Relaxed structures: Ta2CrMn8Al

One point defect at a time was put into Ta2CrMn8Al: Mn vacancy (next to 6 Mn); Mn vacancy (next to 3 Al, 6 Mn and 3 Ta); Ta vacancy (next to 3 Al, 12 Mn and 1 Ta). The perfect cell has 36 atoms. Its lattice was held, and the atoms relaxed.

Ta2CrMn8Al (P3m1), spin-polarized, relaxed in r2SCAN (doubtful):
{"group": "P3m1", "cell": {"a": 4.88, "c": 7.765}, "sites": [["Al", "1c", "2/3", "1/3", 0.8724], ["Cr", "1c", "2/3", "1/3", 0.5029], ["Mn", "1b", "1/3", "2/3", 0.4396], ["Mn", "1b", "1/3", "2/3", 0.9435], ["Mn", "3d", 0.1625, 0.3249, 0.6947], ["Mn", "3d", 0.506, 0.012, 0.1893], ["Ta", "1a", 0, 0, 0.0019], ["Ta", "1a", 0, 0, 0.3846]]}

Ta2CrMn8Al (P3m1), spin-polarized, relaxed in PBEsol:
{"group": "P3m1", "cell": {"a": 4.644, "c": 7.698}, "sites": [["Al", "1c", "2/3", "1/3", 0.8731], ["Cr", "1c", "2/3", "1/3", 0.5249], ["Mn", "1b", "1/3", "2/3", 0.4344], ["Mn", "1b", "1/3", "2/3", 0.9378], ["Mn", "3d", 0.1625, 0.3249, 0.688], ["Mn", "3d", 0.5076, 0.0152, 0.1933], ["Ta", "1a", 0, 0, 0.0004], ["Ta", "1a", 0, 0, 0.3825]]}

Ta2CrMn8Al (P3m1), spin-polarized, relaxed in r2SCAN+rVV10 (doubtful):
{"group": "P3m1", "cell": {"a": 4.807, "c": 7.737}, "sites": [["Al", "1b", "1/3", "2/3", 0.8703], ["Cr", "1b", "1/3", "2/3", 0.5072], ["Mn", "1c", "2/3", "1/3", 0.4383], ["Mn", "1c", "2/3", "1/3", 0.9439], ["Mn", "3d", 0.0131, 0.5065, 0.1901], ["Mn", "3d", 0.3243, 0.1622, 0.6935], ["Ta", "1a", 0, 0, 0.0003], ["Ta", "1a", 0, 0, 0.3864]]}

A neutral Mn vacancy (next to 6 Mn) in Ta2CrMn8Al (P3m1), 36-atom cell, spin-polarized, relaxed in r2SCAN (doubtful):
{"group": "P31m", "cell": {"a": 8.452, "c": 7.765}, "sites": [["Al", "3c", 0, 0.6679, 0.8753], ["Cr", "3c", 0, 0.6523, 0.5007], ["Mn", "1a", 0, 0, 0.9413], ["Mn", "2b", "1/3", "2/3", 0.4414], ["Mn", "2b", "1/3", "2/3", 0.9435], ["Mn", "3c", 0, 0.1614, 0.6707], ["Mn", "3c", 0, 0.832, 0.2087], ["Mn", "6d", 0.1595, 0.6653, 0.1886], ["Mn", "6d", 0.1643, 0.4891, 0.6975], ["Ta", "3c", 0, 0.3224, 0.0046], ["Ta", "3c", 0, 0.3299, 0.3829]]}

A neutral Mn vacancy (next to 6 Mn) in Ta2CrMn8Al (P3m1), 36-atom cell, spin-polarized, relaxed in PBEsol:
{"group": "P31m", "cell": {"a": 8.044, "c": 7.698}, "sites": [["Al", "3c", 0, 0.3339, 0.1256], ["Cr", "3c", 0, 0.3347, 0.4743], ["Mn", "1a", 0, 0, 0.0646], ["Mn", "2b", "1/3", "2/3", 0.0606], ["Mn", "2b", "1/3", "2/3", 0.5666], ["Mn", "3c", 0, 0.1664, 0.8007], ["Mn", "3c", 0, 0.8347, 0.3211], ["Mn", "6d", 0.1563, 0.4928, 0.8048], ["Mn", "6d", 0.1628, 0.6686, 0.3121], ["Ta", "3c", 0, 0.6696, 0.0012], ["Ta", "3c", 0, 0.6711, 0.6182]]}

A neutral Mn vacancy (next to 3 Al, 6 Mn and 3 Ta) in Ta2CrMn8Al (P3m1), 36-atom cell, spin-polarized, relaxed in r2SCAN (doubtful):
{"group": "P31m", "cell": {"a": 8.452, "c": 7.765}, "sites": [["Al", "3c", 0, 0.6618, 0.8734], ["Cr", "3c", 0, 0.6688, 0.5019], ["Mn", "1a", 0, 0, 0.4384], ["Mn", "2b", "1/3", "2/3", 0.44], ["Mn", "2b", "1/3", "2/3", 0.9411], ["Mn", "3c", 0, 0.1665, 0.7104], ["Mn", "3c", 0, 0.8282, 0.175], ["Mn", "6d", 0.1609, 0.6654, 0.1898], ["Mn", "6d", 0.1641, 0.4942, 0.6924], ["Ta", "3c", 0, 0.3328, 0.3859], ["Ta", "3c", 0, 0.3365, 0.0064]]}

A neutral Mn vacancy (next to 3 Al, 6 Mn and 3 Ta) in Ta2CrMn8Al (P3m1), 36-atom cell, spin-polarized, relaxed in PBEsol:
{"group": "P31m", "cell": {"a": 8.044, "c": 7.698}, "sites": [["Al", "3c", 0, 0.3365, 0.1275], ["Cr", "3c", 0, 0.3349, 0.4789], ["Mn", "1a", 0, 0, 0.5607], ["Mn", "2b", "1/3", "2/3", 0.0637], ["Mn", "2b", "1/3", "2/3", 0.5657], ["Mn", "3c", 0, 0.1672, 0.8113], ["Mn", "3c", 0, 0.8343, 0.3057], ["Mn", "6d", 0.1584, 0.493, 0.8088], ["Mn", "6d", 0.163, 0.6704, 0.3116], ["Ta", "3c", 0, 0.6686, 0.9966], ["Ta", "3c", 0, 0.6694, 0.615]]}

A neutral Mn vacancy (next to 3 Al, 6 Mn and 3 Ta) in Ta2CrMn8Al (P3m1), 36-atom cell, spin-polarized, relaxed in r2SCAN+rVV10 (doubtful):
{"group": "P31m", "cell": {"a": 8.326, "c": 7.737}, "sites": [["Al", "3c", 0, 0.6591, 0.1346], ["Cr", "3c", 0, 0.6677, 0.4891], ["Mn", "1a", 0, 0, 0.5651], ["Mn", "2b", "1/3", "2/3", 0.0601], ["Mn", "2b", "1/3", "2/3", 0.5596], ["Mn", "3c", 0, 0.167, 0.2895], ["Mn", "3c", 0, 0.83, 0.8221], ["Mn", "6d", 0.161, 0.6665, 0.8109], ["Mn", "6d", 0.1634, 0.4943, 0.3085], ["Ta", "3c", 0, 0.333, 0.6077], ["Ta", "3c", 0, 0.3362, 0.9991]]}

A neutral Ta vacancy (next to 3 Al, 12 Mn and 1 Ta) in Ta2CrMn8Al (P3m1), 36-atom cell, spin-polarized, relaxed in PBEsol:
{"group": "P31m", "cell": {"a": 8.044, "c": 7.698}, "sites": [["Al", "3c", 0, 0.6844, 0.12], ["Cr", "3c", 0, 0.6663, 0.4728], ["Mn", "3c", 0, 0.1601, 0.3163], ["Mn", "3c", 0, 0.3337, 0.566], ["Mn", "3c", 0, 0.3369, 0.0602], ["Mn", "3c", 0, 0.51, 0.8074], ["Mn", "6d", 0.1601, 0.8281, 0.8084], ["Mn", "6d", 0.1707, 0.5031, 0.3106], ["Ta", "1a", 0, 0, 0.6316], ["Ta", "2b", "1/3", "2/3", 0.0006], ["Ta", "2b", "1/3", "2/3", 0.6176]]}

A neutral Ta vacancy (next to 3 Al, 12 Mn and 1 Ta) in Ta2CrMn8Al (P3m1), 36-atom cell, spin-polarized, relaxed in r2SCAN+rVV10 (doubtful):
{"group": "P31m", "cell": {"a": 8.326, "c": 7.737}, "sites": [["Al", "3c", 0, 0.339, 0.1369], ["Cr", "3c", 0, 0.3407, 0.4932], ["Mn", "3c", 0, 0.485, 0.811], ["Mn", "3c", 0, 0.6682, 0.5529], ["Mn", "3c", 0, 0.675, 0.0597], ["Mn", "3c", 0, 0.8387, 0.3147], ["Mn", "6d", 0.1712, 0.3438, 0.8031], ["Mn", "6d", 0.175, 0.6733, 0.305], ["Ta", "1a", 0, 0, 0.6297], ["Ta", "2b", "1/3", "2/3", 0.01], ["Ta", "2b", "1/3", "2/3", 0.603]]}
